Relaxed structures: Fm-3m Rh2P(111) on P63/mmc Sc2O2S(0001)

3 cells of Rh2P(111) on 4 of Sc2O2S(0001), with [11-2] along [11-20]; the film is strained by +4.8% and +4.8% in the plane and −4.9% along its normal. The learned potential PET-MAD placed the film on the substrate, for up to three pairs of terminations. DFT then relaxed up to 6 Å on each side of the interface, with the rest of the substrate held and the rest of the film rigid, and the same atoms of each slab alone.

The interface (24 O, 12 P, 24 Rh, 12 S and 24 Sc atoms), relaxed in r2SCAN+rVV10:
96
Lattice="7.0548 0 0 -3.5274 6.1096 0 0 0 43.2" pbc="T T F"
O -0.003 2.038 6.836
O 3.525 2.038 6.836
O -1.766 5.092 6.836
O 1.761 5.092 6.836
Sc 1.759 1.018 7.412
Sc 5.287 1.018 7.412
Sc -0.004 4.072 7.412
Sc 3.523 4.072 7.412
S 1.76 3.054 9.196
S 5.287 3.054 9.196
S -0.004 6.109 9.196
S 3.523 6.109 9.196
Sc 1.76 1.016 10.984
Sc 5.288 1.016 10.984
Sc -0.003 4.071 10.984
Sc 3.524 4.071 10.984
O -0.004 2.036 11.5
O 3.523 2.036 11.5
O -1.768 5.091 11.5
O 1.76 5.091 11.5
O 1.764 1.018 13.13
O 5.291 1.018 13.13
O 0 4.073 13.13
O 3.527 4.073 13.13
Sc 0 2.036 13.654
Sc 3.527 2.036 13.654
Sc -1.764 5.091 13.654
Sc 1.764 5.091 13.654
S 0 0 15.446
S 3.527 0 15.446
S -1.764 3.055 15.446
S 1.764 3.055 15.446
Sc 0 2.036 17.239
Sc 3.527 2.036 17.239
Sc -1.764 5.091 17.239
Sc 1.764 5.091 17.239
O 1.764 1.018 17.762
O 5.291 1.018 17.762
O 0 4.073 17.762
O 3.527 4.073 17.762
O 0 2.033 19.386
O 3.528 2.037 19.391
O -1.766 5.094 19.386
O 1.768 5.093 19.386
Sc 1.762 1.019 19.905
Sc 5.292 1.017 19.905
Sc 0 4.073 19.904
Sc 3.529 4.075 19.905
S 0.002 0.001 21.709
S -1.748 3.065 21.692
S 1.749 3.063 21.692
S 0.003 6.093 21.692
Sc 5.259 1.006 23.466
Sc 1.772 1.055 23.467
Sc 3.558 4.049 23.466
Sc 0.003 4.075 23.514
O 3.53 2.036 23.926
O -0.071 2.053 24.052
O 1.792 5.023 24.052
O -1.711 5.149 24.052
Rh 2.351 0.046 26.073
Rh 5.841 2.012 26.066
Rh 2.404 4.054 26.068
P 4.697 0.024 26.757
P 1.208 2.039 26.756
P 4.697 4.058 26.755
Rh 0 0.006 27.498
Rh 3.532 2.034 27.543
Rh 0.009 4.07 27.461
Rh 1.163 2.038 29.042
Rh -2.337 4.082 29.037
Rh 1.182 6.088 29.043
P -0.002 4.068 29.745
P 3.528 2.031 29.778
P -3.521 6.103 29.758
Rh 2.357 0.003 30.483
Rh 5.872 2.029 30.482
Rh 2.359 4.061 30.482
Rh 3.53 2.031 32.031
Rh 0.002 4.067 32.031
Rh 3.53 6.104 32.031
P 5.877 2.034 32.754
P 2.35 4.071 32.754
P -1.178 6.107 32.754
Rh 1.178 2.03 33.483
Rh 4.705 4.067 33.483
Rh 1.178 6.104 33.483
Rh 5.882 2.029 35.019
Rh 2.355 4.065 35.019
Rh -1.172 6.102 35.019
P 1.177 2.028 35.789
P 4.704 4.065 35.789
P 1.177 6.101 35.789
Rh 3.533 2.027 36.391
Rh 0.005 4.064 36.391
Rh -3.522 6.101 36.391

The strained slab of Fm-3m Rh2P(111) alone (12 P and 24 Rh atoms), relaxed in r2SCAN+rVV10:
36
Lattice="7.0548 0 0 -3.5274 6.1096 0 0 0 24" pbc="T T F"
Rh 2.365 0.006 6.889
Rh -1.162 2.042 6.889
Rh 2.367 4.079 6.889
P 4.717 0.008 7.489
P 1.19 2.045 7.489
P -2.337 4.081 7.488
Rh 0.014 0.006 8.264
Rh 3.541 2.042 8.263
Rh 0.014 4.079 8.262
Rh 4.713 0 9.788
Rh 1.186 2.037 9.788
Rh -2.341 4.073 9.788
P 0.01 0.001 10.51
P 3.537 2.038 10.509
P 0.01 4.074 10.509
Rh 2.361 0.001 11.225
Rh -1.166 2.037 11.225
Rh 2.362 4.074 11.225
Rh 0.011 0.004 12.777
Rh 3.538 2.041 12.777
Rh 0.011 4.077 12.777
P 2.358 0.007 13.5
P -1.169 2.043 13.5
P 2.358 4.08 13.5
Rh 4.714 0.004 14.229
Rh 1.186 2.04 14.229
Rh -2.341 4.076 14.229
Rh 2.364 0.002 15.765
Rh -1.164 2.038 15.765
Rh 2.364 4.075 15.765
P 4.713 0.001 16.535
P 1.185 2.038 16.535
P -2.342 4.074 16.535
Rh 0.014 0 17.137
Rh 3.541 2.037 17.137
Rh 0.014 4.074 17.137
